Relaxed structures: K6O2S

Hydrostatic pressure was applied to K6O2S. The atoms and the lattice relaxed at each pressure.

K6O2S (P-31m), relaxed in PBEsol (VASP):
{"group": "P-31m", "cell": {"a": 6.883, "c": 6.594}, "sites": [["K", "6k", 0, 0.37, 0.2125], ["O", "2c", "1/3", "2/3", 0], ["S", "1b", 0, 0, 0.5]]}

K6O2S (P-31m), relaxed in LDA (our DFT code):
{"group": "P-31m", "cell": {"a": 6.721, "c": 6.46}, "sites": [["K", "6k", 0, 0.373, 0.2144], ["O", "2c", "1/3", "2/3", 0], ["S", "1b", 0, 0, 0.5]]}

K6O2S (P-31m), relaxed in SG4 (VASP):
{"group": "P-31m", "cell": {"a": 6.919, "c": 6.623}, "sites": [["K", "6k", 0, 0.3691, 0.2117], ["O", "2c", "1/3", "2/3", 0], ["S", "1b", 0, 0, 0.5]]}

K6O2S (P-31m), relaxed in SCAN (VASP):
{"group": "P-31m", "cell": {"a": 6.928, "c": 6.59}, "sites": [["K", "6k", 0, 0.371, 0.2126], ["O", "2c", "1/3", "2/3", 0], ["S", "1b", 0, 0, 0.5]]}

K6O2S (P-31m), relaxed in PBEsol0 (our DFT code):
{"group": "P-31m", "cell": {"a": 6.848, "c": 6.576}, "sites": [["K", "6k", 0, 0.3708, 0.2106], ["O", "2c", "1/3", "2/3", 0], ["S", "1b", 0, 0, 0.5]]}

K6O2S (P-31m), relaxed in rev-vdW-DF2 (CP2K):
{"group": "P-31m", "cell": {"a": 6.96, "c": 6.581}, "sites": [["K", "6k", 0, 0.3703, 0.2151], ["O", "2c", "1/3", "2/3", 0], ["S", "1b", 0, 0, 0.5]]}

K6O2S (P-31m), at 1.5 GPa, relaxed in HSE06 (our DFT code):
{"group": "P-31m", "cell": {"a": 6.835, "c": 6.364}, "sites": [["K", "6k", 0, 0.3717, 0.2171], ["O", "2c", "1/3", "2/3", 0], ["S", "1b", 0, 0, 0.5]]}

K6O2S (P-31m), at 1.5 GPa, relaxed in PBEsol (VASP):
{"group": "P-31m", "cell": {"a": 6.774, "c": 6.317}, "sites": [["K", "6k", 0, 0.3725, 0.2196], ["O", "2c", "1/3", "2/3", 0], ["S", "1b", 0, 0, 0.5]]}

K6O2S (P-31m), at 1.5 GPa, relaxed in r2SCAN (our DFT code):
{"group": "P-31m", "cell": {"a": 6.826, "c": 6.333}, "sites": [["K", "6k", 0, 0.3746, 0.2197], ["O", "2c", "1/3", "2/3", 0], ["S", "1b", 0, 0, 0.5]]}

K6O2S (P-31m), at 1.5 GPa, relaxed in LDA (our DFT code):
{"group": "P-31m", "cell": {"a": 6.622, "c": 6.214}, "sites": [["K", "6k", 0, 0.377, 0.2222], ["O", "2c", "1/3", "2/3", 0], ["S", "1b", 0, 0, 0.5]]}

K6O2S (P-31m), at 1.5 GPa, relaxed in SG4 (VASP):
{"group": "P-31m", "cell": {"a": 6.804, "c": 6.339}, "sites": [["K", "6k", 0, 0.3712, 0.2187], ["O", "2c", "1/3", "2/3", 0], ["S", "1b", 0, 0, 0.5]]}

K6O2S (P-31m), at 1.5 GPa, relaxed in SCAN (VASP):
{"group": "P-31m", "cell": {"a": 6.822, "c": 6.303}, "sites": [["K", "6k", 0, 0.3746, 0.2207], ["O", "2c", "1/3", "2/3", 0], ["S", "1b", 0, 0, 0.5]]}

K6O2S (P-31m), at 1.5 GPa, relaxed in PBEsol0 (our DFT code):
{"group": "P-31m", "cell": {"a": 6.746, "c": 6.308}, "sites": [["K", "6k", 0, 0.3731, 0.2176], ["O", "2c", "1/3", "2/3", 0], ["S", "1b", 0, 0, 0.5]]}

K6O2S (P-31m), at 3 GPa, relaxed in HSE06 (our DFT code):
{"group": "P-31m", "cell": {"a": 6.781, "c": 6.074}, "sites": [["K", "6k", 0, 0.3743, 0.224], ["O", "2c", "1/3", "2/3", 0], ["S", "1b", 0, 0, 0.5]]}

K6O2S (P-31m), at 3 GPa, relaxed in PBEsol (VASP):
{"group": "P-31m", "cell": {"a": 6.714, "c": 6.047}, "sites": [["K", "6k", 0, 0.3757, 0.2266], ["O", "2c", "1/3", "2/3", 0], ["S", "1b", 0, 0, 0.5]]}

K6O2S (P-31m), at 3 GPa, relaxed in r2SCAN (our DFT code):
{"group": "P-31m", "cell": {"a": 6.794, "c": 5.985}, "sites": [["K", "6k", 0, 0.3779, 0.2278], ["O", "2c", "1/3", "2/3", 0], ["S", "1b", 0, 0, 0.5]]}

K6O2S (P-31m), at 3 GPa, relaxed in LDA (our DFT code):
{"group": "P-31m", "cell": {"a": 6.558, "c": 5.969}, "sites": [["K", "6k", 0, 0.3821, 0.2304], ["O", "2c", "1/3", "2/3", 0], ["S", "1b", 0, 0, 0.5]]}

K6O2S (P-31m), at 3 GPa, relaxed in SG4 (VASP):
{"group": "P-31m", "cell": {"a": 6.739, "c": 6.068}, "sites": [["K", "6k", 0, 0.3741, 0.2253], ["O", "2c", "1/3", "2/3", 0], ["S", "1b", 0, 0, 0.5]]}

K6O2S (P-31m), at 3 GPa, relaxed in SCAN (VASP):
{"group": "P-31m", "cell": {"a": 6.804, "c": 5.94}, "sites": [["K", "6k", 0, 0.3772, 0.2287], ["O", "2c", "1/3", "2/3", 0], ["S", "1b", 0, 0, 0.5]]}

K6O2S (P-31m), at 3 GPa, relaxed in PBEsol0 (our DFT code):
{"group": "P-31m", "cell": {"a": 6.697, "c": 6.028}, "sites": [["K", "6k", 0, 0.376, 0.2246], ["O", "2c", "1/3", "2/3", 0], ["S", "1b", 0, 0, 0.5]]}

K6O2S (P-31m), at 6 GPa, relaxed in HSE06 (our DFT code):
{"group": "P-31m", "cell": {"a": 7.078, "c": 4.866}, "sites": [["K", "6k", 0, 0.3673, 0.2359], ["O", "2c", "1/3", "2/3", 0], ["S", "1b", 0, 0, 0.5]]}

K6O2S (P-31m), at 6 GPa, relaxed in PBEsol (VASP):
{"group": "P-31m", "cell": {"a": 7.109, "c": 4.652}, "sites": [["K", "6k", 0, 0.365, 0.2374], ["O", "2c", "1/3", "2/3", 0], ["S", "1b", 0, 0, 0.5]]}

K6O2S (P-31m), at 6 GPa, relaxed in r2SCAN (our DFT code):
{"group": "P-31m", "cell": {"a": 7.223, "c": 4.515}, "sites": [["K", "6k", 0, 0.3641, 0.2376], ["O", "2c", "1/3", "2/3", 0], ["S", "1b", 0, 0, 0.5]]}

K6O2S (P-31m), at 6 GPa, relaxed in LDA (our DFT code):
{"group": "P-31m", "cell": {"a": 7.077, "c": 4.372}, "sites": [["K", "6k", 0, 0.3649, 0.2398], ["O", "2c", "1/3", "2/3", 0], ["S", "1b", 0, 0, 0.5]]}

K6O2S (P-31m), at 6 GPa, relaxed in SG4 (VASP):
{"group": "P-31m", "cell": {"a": 7.103, "c": 4.724}, "sites": [["K", "6k", 0, 0.3647, 0.236], ["O", "2c", "1/3", "2/3", 0], ["S", "1b", 0, 0, 0.5]]}

K6O2S (P-31m), at 6 GPa, relaxed in SCAN (VASP):
{"group": "P-31m", "cell": {"a": 7.229, "c": 4.488}, "sites": [["K", "6k", 0, 0.3639, 0.2385], ["O", "2c", "1/3", "2/3", 0], ["S", "1b", 0, 0, 0.5]]}

K6O2S (P-31m), at 6 GPa, relaxed in PBEsol0 (our DFT code):
{"group": "P-31m", "cell": {"a": 7.072, "c": 4.674}, "sites": [["K", "6k", 0, 0.3663, 0.236], ["O", "2c", "1/3", "2/3", 0], ["S", "1b", 0, 0, 0.5]]}

K6O2S (P-31m), at 6 GPa, relaxed in rev-vdW-DF2 (CP2K):
{"group": "P-31m", "cell": {"a": 7.223, "c": 4.513}, "sites": [["K", "6k", 0, 0.3629, 0.2404], ["O", "2c", "1/3", "2/3", 0], ["S", "1b", 0, 0, 0.5]]}
